Relaxed surfaces of TiHf2O6 (Pbcn)

Miller indices refer to the conventional cell with roughly a = 14.4 Å, b = 5.6 Å, c = 5.1 Å. A slab's termination, or an adsorbate's site, needn't be the most stable one. Unless it was free, the lattice is the bulk crystal's, which may come from another functional.

A (211) slab (32 Hf, 96 O and 16 Ti atoms), relaxed in r2SCAN+rVV10 with the first 62 atoms held:
144
Lattice="7.5148 0 0 -0.6643 16.2806 0 0 0 29.0937" pbc="T T F"
O -0.093 4.577 11.623
O 6.299 1.966 11.801
O 6.992 7.459 11.865
Hf 1.338 14.053 12.069
Hf 6.707 11.135 12.22
O 4.254 7.03 12.315
O 6.243 15.39 12.269
O 4.899 12.333 12.366
O 5.216 9.729 12.53
Ti 1.232 8.272 12.63
Hf 3.383 10.953 12.571
O 3.68 1.487 12.726
O 4.934 4.043 12.655
O 3.171 14.793 13.044
Ti 5.618 8.008 13.14
O 1.917 12.237 13.116
Hf 3.468 5.328 13.199
O 1.635 6.552 13.24
O 1.952 3.948 13.404
O 0.607 0.891 13.501
O 2.596 9.25 13.455
Hf 0.143 5.146 13.55
Hf 5.513 2.228 13.701
O -0.141 8.822 13.905
O 0.552 14.314 13.969
Hf 2.188 2.046 14.053
O 6.944 11.703 14.147
O 6.077 6.263 14.175
Ti 6.703 15.552 14.292
O 6.979 3.414 14.436
O 5.611 0.366 14.514
O 5.329 14.194 14.579
O 3.962 11.146 14.658
Ti 3.573 15.288 14.802
O 3.996 2.857 14.946
O 4.863 8.297 14.918
Hf 1.237 12.514 15.041
O 2.874 0.245 15.124
O 3.567 5.738 15.189
Hf 5.427 12.332 15.393
Hf 3.282 9.414 15.543
O 0.829 5.31 15.639
O 2.818 13.669 15.592
O 1.474 10.612 15.69
O 1.79 8.008 15.853
Hf -0.043 9.232 15.895
O 1.509 2.322 15.978
Ti 5.322 6.552 15.953
O -0.41 16.047 16.049
O 6.006 10.517 16.439
O -0.254 13.073 16.368
Hf 0.043 3.607 16.522
Ti 2.193 6.287 16.464
O 5.724 4.831 16.564
O 6.041 2.227 16.728
O 6.686 7.529 16.778
O 4.032 15.45 16.825
Hf 4.233 3.425 16.874
Hf 2.088 0.507 17.025
O 3.948 7.101 17.229
O 4.641 12.594 17.293
O 3.518 9.982 17.471
O 6.49 15.395 7.522
O 4.915 1.171 7.651
O 3.369 14.4 8.032
O 2.56 3.666 8.347
O 4.353 11.504 8.301
Ti 3.589 2.192 8.378
Hf 4.787 15.733 8.525
O 2.469 0.849 8.779
O 2.991 8.869 8.808
Hf 0.42 15.7 8.785
O 1.173 11.336 8.929
O 0.856 13.777 8.896
O 0.141 8.676 9.007
Hf 2.802 12.756 8.953
O 0.924 5.928 9.304
Hf 6.83 12.453 9.33
O 7.107 3.332 9.39
Ti 4.436 9.985 9.365
Ti 1.466 9.586 9.717
O 7.108 0.231 9.815
O 5.433 13.857 9.752
O 5.343 5.68 9.872
Hf 6.927 7.049 9.93
O 5.147 8.226 9.854
Hf 1.344 4.12 9.951
O 4.184 2.422 10.125
O 6.063 10.851 10.193
Hf 3.582 6.927 10.28
O 3.885 15.969 10.52
O 3.245 10.673 10.571
Hf 5.747 3.817 10.686
O 2.854 13.398 10.828
O 1.992 7.978 10.938
Ti 3.268 0.968 11.014
O 2.917 5.157 11.046
O 1.182 15.805 11.035
O 1.574 2.055 11.132
O -0.079 12.825 11.243
Ti 0.163 0.842 11.495
O 0.775 10.027 11.577
Hf 4.68 14.271 11.645
Hf 6.26 0.289 17.449
O 2.651 4.533 17.517
Ti 3.262 13.718 17.599
O 3.504 1.735 17.851
O 0.508 9.403 18.048
O 1.852 12.504 17.961
Ti 0.157 13.592 18.08
O 1.579 15.036 18.059
O 1.433 6.582 18.156
O 0.572 1.162 18.266
Hf 5.194 10.743 18.408
O 0.181 3.887 18.522
O 6.391 14.871 18.573
Hf -0.157 7.633 18.814
O 4.877 3.709 18.9
O 6.756 12.138 18.969
Hf 2.081 10.439 19.143
O 5.793 6.334 19.24
Hf 4.013 7.511 19.164
O 5.597 8.879 19.221
O 5.507 0.703 19.341
O 3.832 14.329 19.278
Ti 1.959 4.974 19.377
Ti 6.504 4.574 19.728
O 3.833 11.228 19.704
Hf 4.111 2.107 19.764
O 2.501 8.632 19.79
Hf 0.623 1.803 20.141
O 3.284 5.884 20.087
O 2.569 0.782 20.198
O 2.252 3.224 20.165
O 0.435 5.69 20.285
O 0.956 13.711 20.315
Hf 2.341 15.141 20.309
Hf 5.489 15.108 20.568
O 0.865 10.894 20.746
Ti -0.164 12.367 20.716
O 6.587 3.056 20.792
O 0.056 0.159 21.062
O 6.025 13.389 21.442
O 3.786 15.445 21.572

A (011) slab (24 Hf, 72 O and 12 Ti atoms), relaxed in r2SCAN+rVV10:
108
Lattice="7.5148 0 0 0 14.4577 0 0 0 26.0072" pbc="T T F"
O 1.623 0.552 7.49
O 1.93 5.57 7.508
O 1.741 10.201 7.629
O 4.891 3.541 7.962
O 4.462 13.155 8.138
O 4.674 8.225 8.161
O 6.391 1.108 8.25
O 6.297 6.211 8.412
O 6.122 10.897 8.416
Ti 3.108 14.28 8.369
Hf 3.405 4.677 8.506
Hf 0.348 5.01 8.561
Ti 0.286 0.134 8.698
Hf 3.224 9.408 8.692
Hf 0.142 9.725 8.69
O 1.843 3.476 8.884
O 1.8 13.221 9.112
O 1.679 8.22 9.194
O 3.638 1.251 9.395
Hf 5.506 2.394 9.493
Ti 5.427 7.278 9.587
Hf 5.325 12.155 9.7
O 3.7 6.112 9.893
O 3.553 10.972 9.887
O 6.93 3.751 9.966
O 6.86 13.421 10.04
O 6.668 8.56 10.13
O 0.969 5.878 10.236
O 0.709 1.069 10.269
O 0.725 10.697 10.339
Hf 2.242 2.356 10.507
O 3.971 3.609 10.497
Ti 2.242 7.268 10.708
O 3.811 8.469 10.692
Hf 2.095 12.169 10.786
O 3.876 13.333 10.925
O 5.848 6.078 11.195
O 5.634 1.152 11.324
O 5.662 10.868 11.46
Ti 7.275 0.049 11.767
Hf 7.458 4.904 11.792
O 1.459 3.556 11.926
Hf 4.284 5.063 11.946
O 1.339 8.337 11.966
Hf 7.316 9.664 11.953
Ti 4.312 0.122 12.237
O 2.901 1.356 12.214
Hf 4.127 9.783 12.25
O 1.17 13.322 12.167
O 2.672 6.25 12.319
O 2.614 11.083 12.459
O 5.96 3.813 12.604
O 5.985 13.519 12.714
O 5.877 8.592 12.92
O 0.257 1.363 13.087
O 0.15 6.29 13.294
O 0.175 11.042 13.403
O 3.52 3.854 13.548
O 3.462 13.479 13.689
Hf 2.007 2.554 13.758
O 4.965 6.093 13.84
Ti 1.823 7.351 13.77
O 3.234 8.585 13.793
O 4.795 1.108 14.042
Hf 6.333 2.435 14.054
O 4.675 10.785 14.081
Hf 1.85 12.292 14.061
Ti 6.374 7.278 14.24
Hf 6.191 12.133 14.216
O 0.472 3.64 14.547
O 0.501 8.381 14.683
O 0.287 13.306 14.812
O 2.258 6.104 15.082
Hf 4.039 4.94 15.221
Ti 3.893 0.04 15.299
O 2.323 1.24 15.315
Hf 3.893 9.585 15.5
O 2.163 10.838 15.51
O 5.41 3.468 15.668
O 5.426 8.298 15.738
O 5.165 13.107 15.771
O 6.981 1.332 15.877
O 6.789 6.193 15.967
O 6.719 10.98 16.041
O 2.581 3.743 16.121
O 2.434 13.341 16.115
Hf 0.809 4.927 16.307
Ti 0.707 0.049 16.421
Hf 0.628 9.623 16.514
O 2.497 8.48 16.612
O 4.455 0.992 16.814
O 4.334 5.993 16.895
O 4.291 10.705 17.123
Hf 2.911 2.179 17.316
Hf 5.992 2.496 17.317
Ti 5.849 7.363 17.309
Hf 5.786 12.239 17.446
Hf 2.729 11.905 17.502
O 0.013 3.668 17.591
Ti 3.027 7.051 17.638
O 7.352 13.44 17.595
O 1.461 0.996 17.846
O 7.259 8.337 17.757
O 1.672 5.926 17.87
O 1.243 10.77 18.045
O 4.394 2.972 18.378
O 4.511 7.781 18.517
O 4.204 12.799 18.499
